Relaxed structures: Fm-3m KF(100) on Fm-3m MgS(100)

1 cell of KF(100) on 1 of MgS(100), with [01-1] along [011]; the film is strained by −1.8% and −1.8% in the plane and +0.9% along its normal. The learned potential PET-MAD placed the film on the substrate, for up to three pairs of terminations. DFT then relaxed up to 6 Å on each side of the interface, with the rest of the substrate held and the rest of the film rigid, and the same atoms of each slab alone.

The interface (7 F, 7 K, 7 Mg and 7 S atoms), relaxed in r2SCAN+rVV10:
28
Lattice="3.6629 0 0 0 3.6629 0 0 0 48" pbc="T T F"
S 1.83 1.828 6.84
Mg 3.66 3.662 7.023
Mg 1.831 1.831 9.451
S 3.662 3.66 9.531
Mg 0 0 12.095
S 1.831 1.831 12.095
S 0 0 14.685
Mg 1.831 1.831 14.685
Mg 0 0 17.275
S 1.831 1.831 17.275
Mg 1.831 1.831 19.867
S 3.662 3.662 19.881
S 1.831 1.83 22.442
Mg 3.662 3.661 22.495
F 3.661 3.659 24.996
K 1.829 1.827 25.305
F 1.817 1.816 27.942
K 3.649 3.648 27.865
K 1.817 1.808 30.557
F 3.649 3.639 30.557
F 1.817 1.808 33.219
K 3.649 3.639 33.219
K 1.817 1.808 35.88
F 3.649 3.639 35.88
K 3.658 3.646 38.543
F 1.823 1.814 38.553
K 1.818 1.807 41.209
F 3.649 3.638 41.185

The strained slab of Fm-3m KF(100) alone (7 F and 7 K atoms), relaxed in r2SCAN+rVV10:
14
Lattice="3.6629 0 0 0 3.6629 0 0 0 30.24" pbc="T T F"
K 1.817 1.788 7.131
F 3.649 3.619 7.147
F 1.817 1.788 9.791
K 3.649 3.619 9.797
K 1.817 1.788 12.458
F 3.649 3.619 12.458
F 1.817 1.788 15.119
K 3.649 3.619 15.119
K 1.817 1.788 17.781
F 3.649 3.619 17.781
K 3.658 3.626 20.444
F 1.823 1.794 20.453
K 1.818 1.787 23.109
F 3.649 3.618 23.086
